Relaxed crystal structures

MnFeCo2 (F-43m), relaxed in r2SCAN:
{"group": "F-43m", "cell": {"a": 5.709}, "sites": [["Mn", "4a", 0, 0, 0], ["Co", "4b", 0.5, 0.5, 0.5], ["Co", "4c", 0.25, 0.25, 0.25], ["Fe", "4d", 0.75, 0.75, 0.75]]}
